Relaxed point defects in TeCr2O6 (P42/mnm)

Each is one defect in a periodic cell, named by the atoms that it adds and removes. Nearby atoms may have rearranged, and its site needn't be the most stable one. Unless it was free, the lattice is the bulk crystal's, which may come from another functional.

One Cr vacancy (Cr19O60Te10), relaxed in r2SCAN+U:
89
Lattice="0 4.5608 9.0291 -4.5608 -9.1215 0 18.2431 13.6823 0" pbc="T T T"
O -3.195 -7.729 0.027
Te 9.101 4.567 0.005
O 10.473 5.96 0.025
O 12.297 7.758 0.022
Te 13.694 9.126 0.006
O 15.064 10.497 0.014
O 16.865 12.322 0.034
Te 0.021 -0.009 0.056
O -0.885 -3.675 1.447
O 0.923 -0.908 1.417
O 5.443 3.698 1.444
O 12.719 5.515 1.419
Cr 2.239 -2.238 1.473
O 3.693 0.873 1.467
Cr 2.289 2.278 1.522
Cr 6.834 2.284 1.483
O 9.992 3.674 1.471
O 8.225 5.445 1.479
Cr 11.461 6.779 1.478
O 10.03 8.217 1.475
O 14.573 8.242 1.476
O 12.799 9.995 1.471
Cr 15.972 11.405 1.529
O 1.392 -3.121 3.035
O -1.447 -1.446 2.995
O 3.15 -1.398 3.033
Cr 4.56 -0.004 3.021
O 5.961 1.404 3.03
O 1.443 1.452 2.995
O 3.198 3.187 3.025
O 7.719 3.158 3.031
Cr 4.568 4.576 3.007
Cr 9.121 4.557 3.021
O 10.537 5.965 3.019
O 12.278 7.683 3.021
Cr 13.677 9.112 3.027
O 15.053 10.496 3.032
O -3.658 -5.462 4.518
O -0.905 -3.657 4.51
O 3.66 0.905 4.514
Te 2.274 2.277 4.477
Te 6.841 2.279 4.51
O 5.483 3.656 4.501
O 8.215 5.466 4.502
Te 6.851 6.84 4.521
Te 11.392 6.844 4.533
O 10.035 8.216 4.502
O 12.759 10.026 4.51
Te 15.968 11.404 4.489
O 14.589 12.781 4.516
O 0.989 -0.898 4.693
O 17.248 14.584 4.681
Cr -0.001 0.002 5.862
O -1.385 -1.407 5.97
O 1.383 1.408 5.961
O 7.726 3.15 5.989
O 3.155 3.15 5.968
Cr 4.561 4.55 5.993
Cr 9.118 4.564 6.005
O 5.996 5.918 5.993
O 10.464 6.012 6.011
O 7.778 7.676 6.002
O 12.246 7.767 6
Cr 9.126 9.121 6.004
Cr 13.683 9.132 6.019
O 10.525 10.527 5.99
O 15.089 10.535 5.98
Cr -2.276 -2.284 7.534
O 0.859 -0.868 7.494
O -0.866 0.877 7.499
O 3.682 0.882 7.548
Cr 2.266 2.29 7.515
O 0.875 3.694 7.549
O 5.446 3.672 7.547
Cr 6.838 6.835 7.528
Cr 11.405 6.861 7.547
Cr 11.416 11.39 7.54
O 3.682 5.425 7.554
O 8.236 5.426 7.57
O 10.011 8.268 7.575
O 12.818 9.997 7.574
O 14.56 12.806 7.557
O -1.369 -1.366 9.026
Te -0.002 0.004 8.988
O 1.377 1.36 9.011
O 3.213 3.167 9.022
Te 4.572 4.545 9.023
O 5.922 5.932 9.024
O 7.742 7.754 9.021
